Relaxed surfaces of InGeSe3 (P-31m)

Miller indices refer to the conventional cell with roughly a = 6.7 Å, c = 7.5 Å. A slab's termination, or an adsorbate's site, needn't be the most stable one. Unless it was free, the lattice is the bulk crystal's, which may come from another functional.

A (0001) slab (4 Ge, 4 In and 12 Se atoms), relaxed in r2SCAN+rVV10:
20
Lattice="6.5998 0 0 -3.2999 5.7156 0 0 0 24.6891" pbc="T T F"
Se 4.317 0 7.17
Se 1.142 1.977 7.17
Se -2.158 3.738 7.17
Ge 0 0 7.768
In 3.3 1.905 8.95
In 0 3.81 8.95
Ge 0 0 10.131
Se 2.283 0 10.729
Se -1.142 1.977 10.729
Se 2.158 3.738 10.729
Se 4.317 0 13.96
Se 1.142 1.977 13.96
Se -2.158 3.738 13.96
Ge 0 0 14.558
In 3.3 1.905 15.739
In 0 3.81 15.739
Ge 0 0 16.921
Se 2.283 0 17.519
Se -1.142 1.977 17.519
Se 2.158 3.738 17.519
